Relaxed structures: Au3Zn with Ag on 5 of 24 Au sites

The cell and atoms relaxed within their starting symmetry. The learned potential PET-MAD chose the sites of any additives.

The crystal (Ag5Au19Zn8), relaxed in r2SCAN:
{"group": "C2", "cell": {"a": 34.286, "b": 5.599, "c": 5.599, "beta": 99.32}, "sites": [["Ag", "2a", 0, 0.6203, 0], ["Ag", "4c", 0.1247, 0.0609, 0.5608], ["Ag", "4c", 0.1252, 0.6918, 0.1921], ["Au", "2a", 0, 0.1221, 0], ["Au", "2b", 0, 0.1278, 0.5], ["Au", "2b", 0, 0.6262, 0.5], ["Au", "4c", 0.0652, 0.8679, 0.8212], ["Au", "4c", 0.0652, 0.3803, 0.309], ["Au", "4c", 0.125, 0.1888, 0.0619], ["Au", "4c", 0.125, 0.5617, 0.6889], ["Au", "4c", 0.1843, 0.8759, 0.934], ["Au", "4c", 0.1843, 0.3749, 0.4347], ["Au", "4c", 0.2499, 0.6258, 0.2471], ["Au", "4c", 0.25, 0.6257, 0.7488], ["Zn", "4c", 0.0566, 0.8786, 0.3107], ["Zn", "4c", 0.0583, 0.3679, 0.8021], ["Zn", "4c", 0.1919, 0.3757, 0.9422], ["Zn", "4c", 0.1936, 0.876, 0.4441]]}
